Relaxed structures: amorphous SiO2/HfO2 with an oxide layer of 75% Ca and 25% Al

Each slab has the added oxide between SiO2 below and HfO2 above. Learned potentials melted, quenched and relaxed it. DFT then relaxed only its middle, for up to 12 steps.

A slab (Al2Ca6Hf24O105Si24), relaxed in r2SCAN:
161
Lattice="10.5 0 0 0 10.5 0 0 0 29" pbc="T T F"
O 0.076 7.246 5.436
O 2.615 6.814 5.612
O 3.907 4.44 6.017
O 7.717 6.801 5.965
O 5.443 2.107 6.103
O 1.752 9.341 6.078
O 6.523 4.466 6.154
Si 1.427 7.761 6.188
O 3.986 0.092 6.262
O 5.176 6.732 6.254
Si 3.738 6.014 6.445
Si 9.23 7.217 6.365
O 6.92 10.473 6.448
Si 5.208 3.607 6.58
O 9.103 8.836 6.551
Si 6.545 5.991 6.721
Si 5.449 0.635 6.782
Si 2.524 10.424 7.01
O 1.488 1.186 7.236
Si 8.323 10.082 7.219
O 9.348 0.839 7.421
O 10.342 3.313 7.45
O 9.539 5.99 7.409
O 1.266 7.563 7.804
Si 0.108 1.765 7.93
O 3.376 6.123 8.03
O 5.057 3.62 8.196
Si 10.142 4.735 8.23
O 5.37 0.556 8.402
O 6.45 5.825 8.372
O 2.964 9.984 8.528
O 7.96 9.428 8.645
O 1.083 5.178 8.841
Si 2.001 6.512 8.801
Si 5.653 4.68 9.259
Si 4.172 0.146 9.407
O 0.141 1.837 9.577
O 9.405 4.217 9.631
O 4.564 5.494 10.135
O 5.349 9.455 10.129
Si 7.048 9.472 10.077
O 2.27 7.035 10.262
O 6.626 4.034 10.375
O 3.596 1.119 10.466
Si 9.976 3.027 10.572
O 7.857 8.31 10.913
O 7.204 0.338 10.993
O 0.087 7.557 11.254
O 8.828 2.277 11.407
Ca 1.302 0.739 11.635
Si 3.977 5.545 11.629
Si 1.734 7.783 11.639
O 2.224 9.309 11.631
O 0.599 3.229 11.701
O 2.627 4.683 11.716
Si 9.201 8.116 11.877
Si 6.482 4.066 12.001
Si 7.617 1.463 12.057
O 3.699 7.073 12.188
Ca 4.428 0.221 12.266
O 6.382 2.467 12.361
O 9.643 9.605 12.375
O 5.108 4.738 12.51
Si 1.945 3.534 12.64
O 2.773 2.146 12.718
O 7.72 4.775 12.719
O 8.742 7.178 13.123
O 1.669 7.374 13.3
O 7.949 0.852 13.537
O 4.144 8.976 13.601
Si 3.293 7.559 13.774
Si 8.101 5.875 13.905
Al 9.454 10.412 13.87
O 1.778 4.049 14.139
O 0.221 0.996 14.176
O 5.284 0.908 14.507
O 4.024 6.315 14.576
O 6.714 6.398 14.585
Ca 3.845 2.767 14.686
O 9.164 5.253 14.919
Ca 0.806 5.915 15.066
O 2.659 0.778 15.308
Hf 4.086 9.926 15.33
Si 5.384 5.915 15.385
O 2.698 8.291 15.446
O 8.82 9.752 15.354
Hf 7.026 0.446 15.46
O 5.426 4.275 15.45
Al 1.015 1.028 15.69
O 5.98 9.252 15.751
O 7.068 2.007 16.715
O 5.305 6.741 16.827
Ca 9.331 3.744 16.94
O 0.752 2.201 16.971
O 0.894 4.787 17.017
O 0.545 10.267 16.968
O 0.269 7.708 17.097
O 3.935 2.149 17.167
O 7.326 4.65 17.292
Hf 9.281 9.034 17.255
Hf 5.678 3.507 17.419
O 3.883 4.651 17.358
Hf 2.05 8.741 17.353
O 4.019 9.689 17.407
O 7.474 10.147 17.441
Hf 2.259 3.534 17.735
Hf 6.002 8.601 17.75
O 7.918 7.623 17.799
O 2.603 7.298 18.484
O 9.197 1.993 18.734
Ca 0.567 6.143 18.749
Hf 3.955 0.837 18.795
Hf 0.467 0.965 18.799
Hf 7.418 5.896 18.805
Hf 4.085 6.035 18.819
Hf 7.44 1.063 18.867
O 5.715 2.059 18.986
O 2.215 2.011 19.138
O 9.455 9.88 19.135
O 2.124 9.992 19.12
O 5.712 4.673 19.244
O 9.149 5 19.221
O 5.689 7.276 19.224
O 2.346 4.74 19.346
O 5.729 10.029 19.276
O 0.489 0.659 20.937
O 3.98 0.659 20.936
O 7.486 0.654 20.934
O 0.492 5.906 20.918
O 3.975 5.907 20.919
O 7.485 5.901 20.916
O 0.487 3.377 21.129
O 3.987 3.378 21.13
O 7.487 3.372 21.12
O 0.49 8.631 21.119
O 3.986 8.631 21.12
O 7.487 8.627 21.113
Hf 2.237 4.494 21.408
Hf 5.738 4.489 21.403
Hf 9.237 4.488 21.403
Hf 5.738 9.744 21.412
Hf 9.239 9.744 21.413
Hf 2.237 9.75 21.417
Hf 0.487 1.907 22.524
Hf 3.987 1.908 22.523
Hf 7.487 1.905 22.52
Hf 0.489 7.154 22.504
Hf 3.985 7.156 22.505
Hf 7.488 7.153 22.499
O 2.236 0.612 22.899
O 5.737 0.609 22.889
O 9.237 0.607 22.892
O 2.237 3.056 22.942
O 5.74 3.054 22.942
O 9.234 3.052 22.941
O 2.236 5.862 22.883
O 5.735 5.86 22.87
O 9.238 5.857 22.871
O 2.237 8.304 22.936
O 5.739 8.3 22.931
O 9.236 8.297 22.929

A slab (Al2Ca6Hf24O105Si24), relaxed in r2SCAN:
161
Lattice="10.5 0 0 0 10.5 0 0 0 29" pbc="T T F"
O 3.533 9.895 5.435
O 1.272 0.677 5.523
O 3.287 2.171 5.49
O 3.229 7.18 5.784
O 9.991 2.781 5.877
Si 2.821 0.724 6.037
O 2.45 4.68 6.001
O 9.232 0.253 6.226
O 5.011 3.895 6.178
Si 0.002 1.269 6.284
O 7.404 2.807 6.334
Si 3.462 3.5 6.397
Si 3.416 8.642 6.465
Si 2.376 6.126 6.695
Si 8.826 3.444 6.805
O 8.62 5.064 6.904
O 0.836 6.633 6.857
Si 6.089 3.212 7.181
O 1.993 8.897 7.261
O 4.726 8.61 7.398
O 7.237 9.408 7.352
Si 8.752 9.887 7.526
O 3.221 0.674 7.644
O 6.768 6.92 7.598
O 9.786 8.64 7.698
O 0.48 1.343 7.844
Si 0.744 7.982 7.787
O 5.498 1.942 8.004
O 3.233 3.182 7.996
Si 7.53 5.58 8.02
Si 6.188 8.374 8.016
O 6.457 4.384 8.233
O 3.021 6.167 8.21
O 9.069 2.975 8.347
Si 3.953 1.817 8.545
O 8.807 0.345 8.845
Si 9.789 1.639 8.904
O 1.035 7.524 9.314
O 8.355 5.899 9.367
Si 2.455 6.793 9.621
O 6.109 8.335 9.616
O 3.449 8.014 10.015
O 3.75 1.812 10.137
O 10.314 1.812 10.397
Si 4.85 8.601 10.58
O 2.199 5.645 10.752
O 4.968 10.194 10.79
Si 8.686 6.059 10.931
O 10.099 5.235 11.223
Ca 1.75 2.196 11.361
O 8.884 7.579 11.45
Si 4.5 1.089 11.484
O 7.407 5.457 11.752
Si 1.043 5.492 11.942
O 4.933 7.812 11.964
O 5.57 2.082 12.113
O 0.307 9.485 12.136
Ca 9.447 0.759 12.217
O 3.243 0.789 12.424
O 1.412 4.087 12.758
O 1.047 6.838 12.82
Hf 9.934 8.054 13.075
Ca 2.279 9.405 13.145
O 0.718 1.636 13.343
O 6.325 9.502 13.317
Si 7.326 5.616 13.389
Si 5.457 8.125 13.451
Al 6.187 2.612 13.696
O 8.849 6.1 13.823
O 7.467 1.341 13.862
O 6.296 6.812 13.875
O 6.98 4.152 13.953
O 8.842 9.675 13.954
Si 1.031 3.052 14.069
Si 7.375 10.273 14.277
O 4.208 8.528 14.394
O 10.191 3.492 14.82
O 3.975 4.997 14.784
O 4.907 2.426 14.937
O 0.752 8.909 14.863
O 2.301 2.912 15.088
Si 3.815 3.591 15.442
Hf 9.403 5.149 15.643
O 0.339 6.445 15.736
Ca 4.607 0.015 15.825
Ca 10.025 0.336 15.761
O 6.978 10.093 15.81
Ca 4.057 6.812 15.893
O 7.767 6.081 16.192
Si 0.631 7.967 16.184
O 2.066 7.994 17.004
O 3.762 3.7 17.106
O 9.88 8.514 17.09
O 0.749 1.036 17.399
O 5.164 9.043 17.445
O 3.421 0.889 17.456
O 8.608 0.985 17.541
O 8.851 4.113 17.504
O 1.088 4.199 17.639
O 5.196 6.124 17.581
Hf 2.107 2.482 17.901
Hf 7.131 9.833 17.91
Hf 7.251 5.626 18.031
O 6.194 1.204 18.138
Al 7.563 2.403 18.209
O 7.41 7.788 18.337
O 6.387 3.762 18.353
Hf 4.609 4.593 18.948
O 0.528 6.516 19.025
Hf 1.972 7.903 19.018
Hf 4.522 0.553 19.065
Hf 10.107 0.799 19.065
Hf 10.233 4.316 19.052
Hf 9.436 7.873 19.068
Hf 5.292 7.762 19.184
O 0.583 9.306 19.313
O 0.772 2.485 19.501
O 3.566 2.593 19.487
O 8.703 5.919 19.51
O 3.351 6.335 19.479
O 8.614 9.746 19.496
O 8.69 2.541 19.565
O 3.385 9.326 19.555
O 6.004 9.632 19.661
O 6.002 5.961 19.789
O 4.567 0.825 21.198
O 9.818 0.816 21.212
O 4.568 4.323 21.198
O 9.82 4.317 21.214
O 4.569 7.824 21.194
O 9.82 7.819 21.215
O 2.04 0.82 21.393
O 7.292 0.829 21.404
O 2.042 4.323 21.396
O 7.294 4.325 21.403
O 2.039 7.822 21.392
O 7.296 7.827 21.403
Hf 3.159 2.572 21.679
Hf 8.41 2.575 21.698
Hf 3.158 6.074 21.678
Hf 8.411 6.075 21.699
Hf 3.158 9.572 21.676
Hf 8.41 9.578 21.697
Hf 0.578 0.818 22.792
Hf 5.819 0.827 22.786
Hf 0.579 4.319 22.793
Hf 5.82 4.326 22.786
Hf 0.578 7.82 22.793
Hf 5.82 7.827 22.783
O 1.729 2.569 23.211
O 4.529 2.579 23.154
O 6.97 2.579 23.221
O 9.787 2.569 23.167
O 1.726 6.074 23.211
O 4.527 6.079 23.153
O 6.968 6.077 23.216
O 9.783 6.068 23.172
O 1.727 9.567 23.211
O 4.527 9.577 23.15
O 6.967 9.578 23.217
O 9.783 9.576 23.171

A slab (Al2Ca6Hf24O105Si24), relaxed in r2SCAN:
161
Lattice="10.5 0 0 0 10.5 0 0 0 28" pbc="T T F"
O 6.418 1.572 5.107
O 6.151 4.342 5.133
O 4.098 6.416 5.108
O 1.29 6.825 5.153
O 8.534 3.008 5.28
O 9.166 7.465 5.253
O 7.341 9.453 5.414
O 0.769 2.7 5.679
Si 6.956 3.012 5.677
O 10.021 4.987 5.742
Si 5.498 5.743 5.741
O 6.619 6.899 5.684
O 4.811 10.078 5.672
Si 2.75 7.057 5.847
Si 6.309 0.128 5.867
Si 10.364 6.546 5.883
Si 7.791 7.989 5.967
O 2.642 0.963 6.137
Si 9.867 3.431 6.088
O 2.774 8.665 6.078
Si 3.431 10.082 6.501
Si 2.055 2.389 6.635
O 3.116 3.634 6.656
O 5.06 5.32 7.247
O 2.64 6.227 7.241
O 6.863 2.955 7.31
O 6.517 0.387 7.452
O 10.346 6.828 7.494
Si 3.524 4.917 7.6
O 8.091 8.083 7.575
O 9.66 3.035 7.662
O 3.594 10.123 8.108
O 1.585 2.335 8.194
Si 6.589 1.735 8.337
Si 9.029 7.041 8.414
O 8.13 5.674 8.588
O 5.062 2.169 8.928
Si 0.244 2.926 8.887
O 3.286 4.693 9.18
O 1.948 8.28 9.193
Si 2.611 9.765 9.401
O 0.677 4.346 9.509
O 1.189 0.081 9.687
O 7.229 2.126 9.823
O 9.844 7.489 9.802
O 6.07 4.552 9.977
Si 7.336 5.595 10.001
O 10.267 2.097 10.21
Si 5.772 2.975 10.165
O 7.047 7.17 10.193
Si 2.059 4.777 10.259
Si 0.926 7.624 10.275
O 3.652 9.811 10.593
O 1.676 6.27 10.736
Si 0.112 0.607 10.803
Ca 5.36 8.29 10.866
O 9.093 0.03 11.072
O 8.332 5.107 11.175
O 2.516 3.918 11.527
O 5.104 2.723 11.61
O 0.81 8.489 11.638
O 6.427 10.235 11.663
Ca 8.255 7.106 12.238
Si 7.904 10.484 12.222
O 0.858 0.484 12.253
Ca 4.378 0.47 12.333
Ca 8.48 3.509 12.54
O 5.899 6.873 12.487
Al 3.793 3.469 12.59
Si 1.314 9.489 12.85
O 8.006 1.365 13.198
O 8.235 9.221 13.189
O 2.879 9.471 13.182
O 3.471 2.082 13.641
O 4.469 4.8 13.596
Si 5.778 5.902 13.735
O 7.182 5.041 13.937
O 0.514 8.999 14.165
O 9.028 6.87 14.517
O 1.692 3.983 14.8
Si 8.41 1.615 14.875
O 9.028 3.181 14.859
Hf 9.172 8.851 14.932
O 5.315 6.806 14.993
Ca 3.467 8.451 15.055
O 9.427 0.404 15.185
Si 3.471 1.719 15.251
Al 8.466 5.347 15.262
O 4.438 0.427 15.523
Hf 3.373 4.886 15.453
O 2.243 6.548 15.668
O 7.106 1.401 15.803
O 2.006 1.459 16.003
O 4.063 3.007 16.028
Hf 0.625 3.574 16.369
O 9.978 5.277 16.534
O 7.404 8.839 16.463
O 7.483 5.648 16.654
O 10.069 8.784 16.847
O 2.053 8.937 16.783
O 4.64 5.525 16.937
O 4.83 8.715 16.877
Hf 6.081 10.441 16.879
O 10.216 1.917 17.122
Hf 6.032 7.019 17.123
Hf 0.968 7.169 17.118
Hf 0.827 0.116 17.193
O 2.135 4.387 17.432
O 7.594 0.223 18.28
Ca 3.564 2.021 18.288
O 7.608 3.57 18.34
Hf 8.669 5.295 18.407
Hf 8.646 8.871 18.415
Hf 3.449 8.993 18.421
O 2.237 0.166 18.545
Hf 8.728 2.015 18.513
O 2.293 7.144 18.549
O 4.907 0.092 18.619
Hf 3.554 5.39 18.563
O 7.496 7.21 18.608
O 10.064 7.076 18.768
O 10.071 0.009 18.865
O 10.068 3.764 18.912
O 4.826 7.149 18.9
O 4.619 3.787 19.009
O 3.636 1.927 20.549
O 3.636 5.429 20.549
O 3.637 8.927 20.549
O 8.886 1.927 20.552
O 8.886 5.427 20.552
O 8.886 8.925 20.551
O 6.165 1.926 20.747
O 0.914 5.423 20.75
O 6.165 5.425 20.746
O 0.914 8.924 20.749
O 6.164 8.926 20.746
O 0.913 1.924 20.752
Hf 5.053 0.177 21.034
Hf 10.303 0.172 21.036
Hf 5.053 3.676 21.032
Hf 10.302 3.673 21.038
Hf 5.052 7.176 21.032
Hf 10.302 7.173 21.037
Hf 2.389 1.923 22.137
Hf 7.638 1.924 22.137
Hf 2.389 5.423 22.137
Hf 7.639 5.425 22.137
Hf 2.39 8.922 22.136
Hf 7.638 8.925 22.136
O 3.686 0.175 22.506
O 8.935 0.174 22.509
O 3.685 3.675 22.505
O 8.934 3.676 22.51
O 3.686 7.176 22.508
O 8.935 7.176 22.511
O 1.244 0.172 22.562
O 6.493 0.176 22.559
O 1.244 3.674 22.564
O 6.493 3.677 22.56
O 1.246 7.173 22.561
O 6.494 7.176 22.558

A slab (Al2Ca6Hf24O105Si24), relaxed in r2SCAN:
161
Lattice="10.5 0 0 0 10.5 0 0 0 29" pbc="T T F"
O 5.259 4.156 5.531
O 2.559 4.74 5.461
O 4.433 6.752 5.475
O 10.474 4.151 5.798
Si 4.066 5.213 5.909
O 2.59 8.597 5.908
O 5.955 1.586 6.016
O 5.133 9.379 5.971
O 7.864 3.404 6.209
O 10.284 9.016 6.186
Si 4.122 8.143 6.314
Si 6.244 3.152 6.395
Si 1.242 4.993 6.413
O 0.971 6.608 6.444
O 7.634 10.082 6.472
Si 6.064 0.06 6.629
Si 1.165 8.214 6.615
Si 9.262 3.897 6.873
Si 8.955 9.348 7.112
O 3.843 5.244 7.508
O 9.126 5.378 7.515
O 8.441 7.936 7.685
O 5.896 3.523 7.941
O 4.256 7.725 7.912
O 1.379 4.453 7.965
O 5.434 0.229 8.129
O 9.848 2.943 8.088
O 1.408 8.662 8.149
O 6.817 6.023 8.289
O 9.446 10.3 8.326
Si 8.358 6.497 8.365
Si 3.867 6.323 8.702
Si 6.134 4.733 9.003
Si 0.545 3.571 9.062
O 7.624 1.414 9.323
Si 6.221 0.573 9.513
O 2.531 6.603 9.489
Si 1.66 7.965 9.601
Si 8.572 0.106 9.66
O 4.884 5.543 9.72
O 1.218 2.341 9.84
O 8.616 6.512 9.978
O 7.124 9.718 9.984
O 7.142 4.152 10.084
O 0.034 4.685 10.118
O 0.299 7.444 10.216
O 5.245 1.248 10.594
O 2.43 8.909 10.654
Si 10.048 6.102 10.776
O 9.53 10.46 10.919
Si 1.818 2.169 11.335
O 3.252 2.914 11.306
O 2.183 0.671 11.736
Si 4.689 2.293 11.713
Si 7.088 4.086 11.707
Ca 7.019 7.554 11.711
O 5.5 3.686 11.958
O 7.915 2.792 12.131
Si 2.119 9.608 12.088
O 10.017 6.055 12.329
O 0.813 2.779 12.424
O 7.33 5.486 12.417
Si 9.63 9.85 12.452
O 0.64 9.269 12.626
O 8.505 8.766 12.831
O 4.652 1.686 13.187
O 3.253 9.203 13.166
O 9.374 0.609 13.434
Al 8.478 2.099 13.582
O 5.35 7.528 13.559
Si 0.583 3.089 13.997
Ca 4.691 3.878 14.216
Ca 8.939 5.838 14.176
Si 4.46 8.774 14.173
O 9.505 3.387 14.285
O 1.486 4.347 14.401
O 5.523 9.961 14.463
Al 5.524 1.175 14.631
O 7.243 1.58 14.697
O 0.996 1.791 14.89
Ca 8.024 9.772 14.993
O 6.628 4.909 15.08
Hf 5.684 6.572 15.431
O 3.87 5.467 15.479
O 0.384 6.988 15.589
O 3.974 8.167 15.604
O 4.941 2.272 15.822
Hf 1.922 5.718 15.771
O 7.282 7.739 15.771
O 0.184 9.94 15.925
Si 0.479 0.995 16.21
Ca 7.308 3.195 16.558
O 9.648 1.71 16.913
Hf 0.451 8.344 17.184
O 1.647 4.368 17.276
O 8.28 9.888 17.257
O 1.617 1.501 17.354
O 2.16 6.941 17.475
O 5.466 6.869 17.508
O 2.223 9.445 17.47
Ca 3.809 3.018 17.555
O 5.532 9.515 17.58
O 9.049 4.326 17.727
O 9.163 7.369 17.74
Hf 7.261 8.21 17.82
Hf 3.842 8.325 17.832
O 5.935 4.03 18.042
Hf 0.17 3.156 18.08
O 0.148 9.734 18.849
Hf 2.004 0.24 19.036
Hf 8.838 0.247 18.984
Hf 5.378 5.505 19.082
Hf 2.031 5.647 19.117
Hf 9.232 5.842 19.068
Hf 5.531 0.264 19.174
O 3.621 4.491 19.213
O 3.842 1.579 19.335
O 7.223 1.556 19.346
O 7.285 6.615 19.421
O 3.761 9.611 19.421
O 0.199 1.723 19.536
O 0.348 4.488 19.541
O 0.393 7 19.526
O 3.76 6.999 19.504
O 7.298 9.454 19.526
O 2.029 0.511 21.181
O 5.527 0.512 21.181
O 9.03 0.512 21.182
O 2.027 5.763 21.18
O 5.529 5.763 21.18
O 9.03 5.762 21.179
O 2.029 3.037 21.374
O 5.529 3.038 21.376
O 9.026 3.038 21.373
O 2.028 8.289 21.372
O 5.529 8.289 21.375
O 9.028 8.288 21.373
Hf 0.277 1.923 21.663
Hf 3.778 1.922 21.664
Hf 7.277 1.923 21.665
Hf 0.277 7.173 21.662
Hf 3.778 7.174 21.662
Hf 7.278 7.174 21.663
Hf 2.029 4.509 22.763
Hf 5.529 4.509 22.763
Hf 9.028 4.51 22.763
Hf 2.028 9.759 22.764
Hf 5.529 9.759 22.765
Hf 9.029 9.759 22.765
O 0.279 0.553 23.139
O 3.778 0.553 23.14
O 7.278 0.552 23.139
O 0.277 5.803 23.136
O 3.777 5.803 23.136
O 7.28 5.802 23.136
O 0.277 3.362 23.186
O 3.778 3.362 23.189
O 7.278 3.361 23.192
O 0.279 8.611 23.188
O 3.777 8.611 23.188
O 7.279 8.611 23.19

A slab (Al2Ca6Hf24O105Si24), relaxed in r2SCAN:
161
Lattice="10.5 0 0 0 10.5 0 0 0 28" pbc="T T F"
O 8.712 0.802 5.029
O 0.924 1.578 5.144
O 3.571 0.845 5.196
O 3.072 6.178 5.185
O 9.361 3.34 5.271
O 2.744 3.464 5.285
O 6.132 10.405 5.427
O 8.337 8.736 5.471
Si 9.87 1.815 5.609
O 0.664 5.128 5.592
Si 2.43 1.911 5.713
O 8.807 6.131 5.681
O 4.128 8.732 5.655
Si 2.249 4.91 5.833
Si 7.721 10.218 5.773
Si 9.651 4.77 6.015
Si 4.583 10.281 5.954
Si 3.612 7.319 6.241
Si 8.448 7.494 6.511
O 4.711 6.505 7.119
O 9.931 1.533 7.212
O 7.008 7.413 7.205
O 2.51 1.845 7.34
O 2.352 7.602 7.251
O 7.852 10.403 7.385
O 2.392 4.998 7.458
O 4.439 0.126 7.557
O 9.295 4.494 7.587
O 9.434 7.773 7.789
O 7.606 2.42 7.881
O 6.715 4.896 7.969
Si 6.062 6.389 7.98
Si 8.604 1.15 8.066
Si 7.96 3.932 8.34
Si 2.115 6.365 8.29
Si 3.667 1.329 8.359
O 4.771 2.489 8.735
O 0.576 6.019 8.66
Si 10.01 7.099 9.147
O 5.985 6.859 9.515
O 8.819 0.647 9.58
O 2.693 1.101 9.633
O 2.779 6.841 9.678
Ca 7.181 9.506 9.828
O 8.331 3.991 9.892
O 8.758 6.54 9.977
O 0.397 7.966 10.214
Si 5.037 2.972 10.305
O 5.02 4.6 10.369
O 5.171 9.469 10.486
O 6.404 2.225 10.72
Si 8.523 5.206 10.931
Si 5.691 5.974 10.871
Si 1.761 7.301 10.889
Si 2.366 1.964 10.984
O 1.28 3.236 11.051
O 3.829 2.573 11.33
O 7.088 5.551 11.619
O 1.645 5.851 11.713
O 4.763 6.989 11.744
O 9.82 4.988 11.841
Si 5.236 8.642 11.826
O 2.308 8.34 11.949
O 1.747 0.87 11.959
Ca 9.844 0.936 11.975
O 6.924 8.338 12.03
Si 0.837 4.449 12.106
Si 7.1 2.213 12.219
O 8.611 2.788 12.367
O 7.461 0.533 12.538
O 4.569 9.342 13.128
O 6.083 2.879 13.233
Hf 2.454 9.938 13.349
Ca 2.93 6.612 13.509
Si 7.38 7.782 13.528
O 1.105 3.995 13.633
O 8.722 6.944 13.642
O 0.534 9.949 13.808
O 6.075 7.032 14.119
Si 7.698 0.267 14.165
O 4.005 4.891 14.326
O 7.517 9.162 14.429
O 9.135 0.961 14.524
Ca 4.357 2.609 14.601
O 2.503 1.044 14.651
O 0.988 6.49 14.727
Ca 8.369 3.306 14.758
O 2.751 8.524 14.882
O 6.586 1.035 15.028
Al 5.438 5.606 14.951
Al 9.719 6.531 14.997
Hf 0.598 0.87 15.335
O 6.829 4.731 15.437
Ca 5.085 8.641 15.385
Hf 1.228 4.517 15.733
O 9.694 5.005 15.905
O 0.166 2.708 16.202
Hf 1.397 7.961 16.307
O 9.843 7.573 16.401
O 4.936 6.383 16.505
O 0.561 9.979 16.707
O 4.955 10.321 16.678
O 5.265 2.845 16.783
O 2.685 3.624 16.808
O 7.919 2.676 17.035
Hf 6.494 1.135 17.068
O 2.053 6.197 17.064
Hf 6.649 4.796 17.416
O 7.492 6.59 17.518
O 7.933 10.304 17.489
O 2.762 8.458 17.713
Hf 9.569 3.087 18.14
O 2.762 1.14 18.208
Hf 3.816 2.803 18.174
Hf 9.299 6.343 18.175
Hf 3.845 6.651 18.152
Hf 9.642 9.938 18.245
Hf 3.876 10.026 18.304
O 0.149 4.709 18.623
O 10.276 1.26 18.733
O 8.171 4.546 18.656
O 4.951 4.779 18.663
O 5.341 1.194 18.789
O 10.343 8.113 18.787
O 5.005 8.183 18.762
O 3.99 2.941 20.363
O 9.245 2.959 20.362
O 3.996 6.431 20.369
O 9.248 6.459 20.361
O 9.242 9.948 20.37
O 3.989 9.954 20.372
O 6.519 2.95 20.55
O 1.267 2.953 20.564
O 6.521 6.447 20.552
O 1.275 6.453 20.561
O 1.268 9.95 20.577
O 6.514 9.951 20.566
Hf 0.155 4.705 20.848
Hf 5.399 4.697 20.846
Hf 5.406 8.196 20.85
Hf 0.155 1.202 20.855
Hf 5.398 1.202 20.852
Hf 0.155 8.2 20.859
Hf 7.983 2.955 21.943
Hf 7.989 6.45 21.943
Hf 2.739 2.948 21.951
Hf 2.738 6.444 21.953
Hf 2.74 9.948 21.96
Hf 7.986 9.952 21.951
O 4.029 1.201 22.328
O 9.275 1.209 22.317
O 4.028 4.688 22.323
O 9.275 4.709 22.313
O 4.03 8.192 22.317
O 9.278 8.201 22.326
O 1.588 1.203 22.385
O 6.836 1.208 22.375
O 1.585 4.703 22.381
O 6.834 4.701 22.372
O 1.59 8.195 22.39
O 6.839 8.198 22.374

A slab (Al2Ca6Hf24O105Si24), relaxed in r2SCAN:
161
Lattice="10.5 0 0 0 10.5 0 0 0 29" pbc="T T F"
O 4.519 5.859 5.399
O 6.736 7.377 5.538
O 4.384 8.617 5.5
O 4.951 3.143 5.733
O 5.227 0.574 5.935
O 8.844 5.83 5.876
Si 5.155 7.275 5.922
O 8.979 3.137 6.075
O 2.621 10.382 6.188
O 0.638 4.596 6.332
Si 4.517 4.554 6.39
Si 4.161 9.939 6.407
Si 8.043 7.101 6.473
O 9.036 8.365 6.535
O 8.569 0.456 6.581
O 1.422 2.11 6.643
Si 9.541 4.578 6.592
Si 5.426 1.963 6.75
Si 8.461 1.982 7.097
O 3.075 4.313 7.083
Si 1.598 0.597 7.223
Si 1.624 3.633 7.197
O 6.899 2.22 7.316
Si 9.264 9.726 7.371
O 0.322 10.137 7.416
O 5.689 4.797 7.497
O 5.017 7.252 7.548
O 7.51 6.721 7.97
O 4.37 9.854 8.047
O 4.508 1.939 8.104
O 9.303 4.631 8.225
Si 6.006 6.187 8.269
O 9.339 2.092 8.478
O 2.257 0.732 8.702
O 1.1 3.578 8.75
O 8.564 9.489 8.839
Si 3.866 0.668 8.888
Si 10.008 3.449 9.11
O 5.493 6.004 9.768
O 10.41 8.317 10.33
Si 9.239 9.501 10.345
O 4.307 0.78 10.413
O 9.935 0.498 10.635
O 9.885 3.224 10.706
O 1.682 6.366 11.089
Si 5.703 6.3 11.332
Si 9.491 1.804 11.511
Ca 2.848 4.653 11.473
O 7.241 6.67 11.514
Si 0.458 7.282 11.468
O 8.298 9.281 11.588
O 7.873 1.876 11.785
O 4.689 7.513 11.758
Si 4.275 0.843 12.013
O 9.774 6.301 12.091
O 5.278 4.996 12.174
O 3.578 2.271 12.441
O 3.688 9.896 12.486
O 5.697 0.826 12.735
Si 8.293 6.367 12.704
O 0.72 8.248 12.785
O 10.147 1.778 12.97
Si 4.258 8.467 12.975
Si 7.069 1.597 13.175
O 7.948 4.984 13.442
Ca 9.412 9.746 13.366
O 2 3.957 13.555
Al 6.116 4.583 13.79
O 8.088 7.594 13.81
Si 3.295 3.053 13.925
O 3.084 7.775 13.919
O 6.636 2.892 14.007
Ca 10.305 3.7 14.021
O 5.538 8.691 13.973
O 7.712 0.553 14.239
Si 1.565 8.469 14.168
O 1.653 10.071 14.219
O 4.402 4.133 14.445
O 5.952 6.248 14.726
Si 6.698 7.697 14.69
O 3.224 1.849 14.991
Ca 5.334 0.134 15.393
O 0.826 7.755 15.407
Ca 3.739 6.002 15.61
Hf 1.81 0.683 15.911
O 0.199 2.47 16.023
O 7.077 8.561 15.973
Ca 8.867 0.912 16.091
O 0.107 10.12 16.212
O 3.332 9.877 16.409
O 4.678 5.193 17.439
Hf 0.177 8.419 17.354
O 6.118 0.016 17.468
O 2.044 7.25 17.628
O 8.946 7.295 17.607
O 2.305 1.862 17.665
O 8.849 4.434 17.734
O 1.861 4.453 17.68
O 8.603 2.076 17.881
O 5.644 2.691 17.933
Hf 0.064 3.321 17.914
O 5.271 7.793 17.863
Hf 7.205 8.749 18.041
Hf 3.7 3.561 18.149
Hf 3.451 8.705 18.082
O 9.063 9.778 18.109
Al 7.328 3.39 18.367
O 1.474 9.677 18.468
Hf 5.552 0.962 19.186
O 6.957 4.921 19.217
Hf 8.887 6.005 19.164
Hf 5.293 6.145 19.176
Hf 1.815 5.977 19.265
O 3.889 10.22 19.317
Hf 2.128 0.819 19.355
Hf 8.744 0.761 19.392
O 0.201 1.862 19.534
O 0.115 4.794 19.464
O 0.173 7.357 19.61
O 7.185 7.396 19.648
O 3.617 4.852 19.664
O 7.076 10.132 19.688
O 3.724 2.191 19.765
O 7.22 2.22 19.828
O 3.555 7.407 19.755
O 1.923 0.999 21.411
O 5.415 0.997 21.413
O 8.91 0.996 21.413
O 1.919 6.255 21.387
O 5.413 6.25 21.391
O 8.911 6.252 21.387
O 1.92 3.525 21.596
O 5.415 3.523 21.607
O 8.916 3.522 21.602
O 1.922 8.782 21.585
O 5.425 8.78 21.588
O 8.92 8.78 21.585
Hf 0.168 2.411 21.894
Hf 3.667 2.407 21.899
Hf 7.165 2.409 21.9
Hf 0.17 7.665 21.865
Hf 3.671 7.663 21.866
Hf 7.17 7.662 21.869
Hf 1.919 5.003 22.975
Hf 5.415 5.003 22.983
Hf 8.917 5.003 22.977
Hf 1.923 10.241 22.989
Hf 5.422 10.241 22.992
Hf 8.92 10.241 22.991
O 0.167 6.295 23.337
O 3.665 6.295 23.344
O 7.165 6.295 23.345
O 0.169 1.036 23.364
O 3.669 1.035 23.373
O 7.165 1.037 23.374
O 0.169 3.855 23.412
O 3.664 3.853 23.419
O 7.167 3.856 23.417
O 0.172 9.093 23.403
O 3.673 9.091 23.403
O 7.174 9.092 23.408
